Relaxed structures: Pm-3m LaZn(111) on P-3m1 Ni2In3(10-10)

2 cells of LaZn(111) on 2 of Ni2In3(10-10), with [10-1] along [0001]; the film is strained by −0.4% and −4.3% in the plane and +2.3% along its normal. The learned potential PET-MAD placed the film on the substrate, for up to three pairs of terminations. DFT then relaxed up to 6 Å on each side of the interface, with the rest of the substrate held and the rest of the film rigid, and the same atoms of each slab alone.

The interface (24 In, 12 La, 16 Ni and 12 Zn atoms), relaxed in r2SCAN+rVV10:
64
Lattice="0 5.2639 0 -8.7541 0 0 0 0 40.32" pbc="T T F"
In -6.562 4.986 6.712
In -2.185 4.986 6.712
In -4.379 1.887 7.868
In -0.002 1.887 7.868
Ni -8.751 4.534 7.991
Ni -4.374 4.534 7.991
Ni -6.565 0.733 9.252
Ni -2.188 0.733 9.252
In -6.565 3.366 9.308
In -2.188 3.366 9.308
In -4.377 0.034 10.505
In 0.001 0.034 10.505
In -6.567 1.847 11.796
In -2.19 1.847 11.796
Ni -6.564 4.503 11.788
Ni -2.187 4.503 11.788
Ni -4.377 0.744 13.033
Ni 0 0.744 13.033
In -4.377 3.402 13.033
In 0 3.402 13.033
In -6.566 0 14.296
In -2.189 0 14.296
In -4.377 1.862 15.56
In 0 1.862 15.56
Ni -4.377 4.52 15.56
Ni 0 4.52 15.56
In -2.194 3.433 16.741
Ni -6.561 0.75 16.822
Ni -2.207 0.746 16.776
In -6.562 3.376 16.89
In -8.733 5.242 18.043
In -4.422 5.235 18.112
In -2.236 1.894 19.119
Ni -2.185 4.593 19.256
Ni -6.6 4.593 19.413
In -6.525 1.973 19.597
Ni -8.735 0.781 20.468
Ni -4.387 0.778 20.63
In -0.31 3.428 20.717
In -4 3.486 20.821
La -2.058 0.969 22.163
La -6.618 4.739 22.171
Zn -4.944 1.91 22.956
Zn -0.791 3.9 23.598
La -7.944 1.512 24.324
La -3.832 4.486 24.315
Zn -2.173 1.891 25.294
Zn -6.734 4.188 25.514
La -5.131 1.66 26.4
La -0.85 4.401 26.584
Zn -8.127 1.705 27.542
Zn -3.75 4.337 27.542
La -2.291 1.705 28.646
La -6.668 4.337 28.646
Zn -5.218 1.704 29.78
Zn -0.841 4.336 29.78
La -8.159 1.698 30.722
La -3.782 4.33 30.722
Zn -2.329 1.692 32.064
Zn -6.706 4.324 32.064
La -5.295 1.69 33.15
La -0.918 4.322 33.15
Zn -8.289 1.69 33.638
Zn -3.912 4.322 33.638

The strained slab of Pm-3m LaZn(111) alone (12 La and 12 Zn atoms), relaxed in r2SCAN+rVV10:
24
Lattice="0 5.2639 0 -8.7541 0 0 0 0 25.6" pbc="T T F"
La -2.23 1.749 7.131
La -6.607 4.381 7.131
Zn -5.154 1.748 8.094
Zn -0.777 4.38 8.094
La -8.148 1.748 9.252
La -3.77 4.38 9.252
Zn -2.327 1.747 10.267
Zn -6.704 4.379 10.267
La -5.254 1.747 11.38
La -0.877 4.379 11.38
Zn -8.212 1.747 12.417
Zn -3.835 4.379 12.417
La -2.376 1.747 13.521
La -6.753 4.379 13.521
Zn -5.302 1.747 14.654
Zn -0.925 4.378 14.654
La -8.243 1.74 15.597
La -3.866 4.372 15.597
Zn -2.413 1.735 16.938
Zn -6.79 4.367 16.938
La -5.38 1.732 18.025
La -1.003 4.364 18.025
Zn -8.373 1.732 18.512
Zn -3.996 4.364 18.512

The interface (24 In, 12 La, 16 Ni and 12 Zn atoms), relaxed in r2SCAN+rVV10:
64
Lattice="0 5.2639 0 -8.7541 0 0 0 0 40.32" pbc="T T F"
In -6.562 4.986 6.681
In -2.185 4.986 6.681
In -4.379 1.887 7.837
In -0.002 1.887 7.837
Ni -8.751 4.534 7.96
Ni -4.374 4.534 7.96
Ni -6.565 0.733 9.221
Ni -2.188 0.733 9.221
In -6.565 3.366 9.277
In -2.188 3.366 9.277
In -4.377 0.034 10.475
In 0.001 0.034 10.475
In -6.567 1.847 11.765
In -2.19 1.847 11.765
Ni -6.564 4.503 11.757
Ni -2.187 4.503 11.757
Ni -4.377 0.744 13.002
Ni 0 0.744 13.002
In -4.377 3.402 13.002
In 0 3.402 13.002
In -6.566 0 14.266
In -2.189 0 14.266
In -4.377 1.862 15.529
In 0 1.862 15.529
Ni -4.377 4.52 15.529
Ni 0 4.52 15.529
Ni -6.555 0.747 16.766
Ni -2.175 0.738 16.802
In -2.176 3.399 16.769
In -6.571 3.389 16.85
In -8.704 0.073 18.045
In -4.384 5.261 18.011
Ni -2.179 4.5 19.227
In -2.136 1.851 19.282
Ni -6.501 4.525 19.358
In -6.571 1.822 19.454
In -8.75 3.624 20.422
Ni -4.311 0.705 20.484
In -4.355 3.341 20.508
Ni -0.054 0.907 20.682
Zn -2.272 0.012 21.534
Zn -7.77 2.282 22.413
La -6.227 5.106 22.466
La -2.127 2.623 22.807
Zn -0.445 0.043 23.443
Zn -5.224 2.503 23.931
La -3.427 5.167 24.95
La -8.011 2.662 25.238
Zn -6.385 0.015 25.874
Zn -2.175 2.535 26.134
La -5.035 2.597 27.152
La -0.658 5.229 27.152
Zn -7.953 2.597 28.256
Zn -3.576 5.229 28.256
La -2.145 2.591 29.282
La -6.522 5.223 29.282
Zn -5.076 2.591 30.47
Zn -0.699 5.223 30.47
La -8.024 2.582 31.488
La -3.647 5.214 31.488
Zn -2.229 2.577 32.589
Zn -6.606 5.209 32.589
La -5.17 2.57 33.581
La -0.793 5.202 33.581

The strained slab of Pm-3m LaZn(111) alone (12 La and 12 Zn atoms), relaxed in r2SCAN+rVV10:
24
Lattice="0 5.2639 0 -8.7541 0 0 0 0 25.6" pbc="T T F"
Zn -7.7 2.609 7.022
Zn -3.323 5.241 7.022
La -1.944 2.608 7.661
La -6.322 5.24 7.661
Zn -4.921 2.609 8.735
Zn -0.544 5.24 8.735
La -7.857 2.609 10.018
La -3.479 5.241 10.018
Zn -2.055 2.608 10.865
Zn -6.432 5.24 10.865
La -4.989 2.608 12.081
La -0.612 5.24 12.081
Zn -7.907 2.608 13.185
Zn -3.53 5.24 13.185
La -2.099 2.603 14.211
La -6.476 5.235 14.211
Zn -5.03 2.603 15.399
Zn -0.653 5.235 15.399
La -7.978 2.594 16.417
La -3.601 5.226 16.417
Zn -2.183 2.589 17.518
Zn -6.56 5.221 17.518
La -5.124 2.582 18.51
La -0.747 5.214 18.51

The interface (24 In, 12 La, 16 Ni and 12 Zn atoms), relaxed in r2SCAN+rVV10:
64
Lattice="0 5.2639 0 -8.7541 0 0 0 0 40.32" pbc="T T F"
In -6.566 1.731 6.833
In -2.189 1.731 6.833
Ni -6.563 4.425 7.077
Ni -2.186 4.425 7.077
In -8.753 3.393 7.944
In -4.376 3.393 7.944
Ni -4.379 0.707 8.063
Ni -0.002 0.707 8.063
In -6.565 5.263 9.42
In -2.188 5.263 9.42
In -4.378 1.867 10.566
In -0.001 1.867 10.566
Ni -8.752 4.497 10.645
Ni -4.375 4.497 10.645
Ni -6.566 0.744 11.886
Ni -2.189 0.744 11.886
In -6.566 3.402 11.886
In -2.189 3.402 11.886
In -4.377 0 13.15
In 0 0 13.15
In -6.566 1.862 14.414
In -2.189 1.862 14.414
Ni -6.566 4.52 14.414
Ni -2.189 4.52 14.414
Ni -8.747 0.768 15.627
In -8.752 3.439 15.623
Ni -4.376 0.718 15.675
In -4.377 3.369 15.699
In -6.564 0.013 16.941
In -2.183 0.006 16.938
In -0.005 1.851 18.026
Ni -8.733 4.531 18.209
Ni -4.391 4.475 18.151
In -4.322 1.804 18.294
In -6.588 3.362 19.342
In -2.12 3.456 19.372
Ni -6.553 0.72 19.527
Ni -2.054 0.791 19.515
In -4.286 4.995 20.779
In -8.649 1.65 20.975
Zn -2.719 1.898 21.659
Zn -7.098 4.734 21.682
La -5.732 2.13 22.552
La -1.394 4.501 22.586
Zn -4.361 4.754 23.814
Zn -8.707 1.904 23.879
La -2.885 2.073 24.993
La -7.259 4.583 25.003
Zn -5.834 1.957 25.896
Zn -1.446 4.708 25.925
La -0.01 2.021 27.057
La -4.387 4.653 27.057
Zn -2.928 2.021 28.161
Zn -7.305 4.653 28.161
La -5.874 2.015 29.186
La -1.497 4.647 29.186
Zn -0.051 2.015 30.374
Zn -4.428 4.647 30.374
La -2.999 2.006 31.392
La -7.376 4.638 31.392
Zn -5.958 2.001 32.494
Zn -1.581 4.633 32.494
La -0.145 1.994 33.485
La -4.522 4.626 33.485
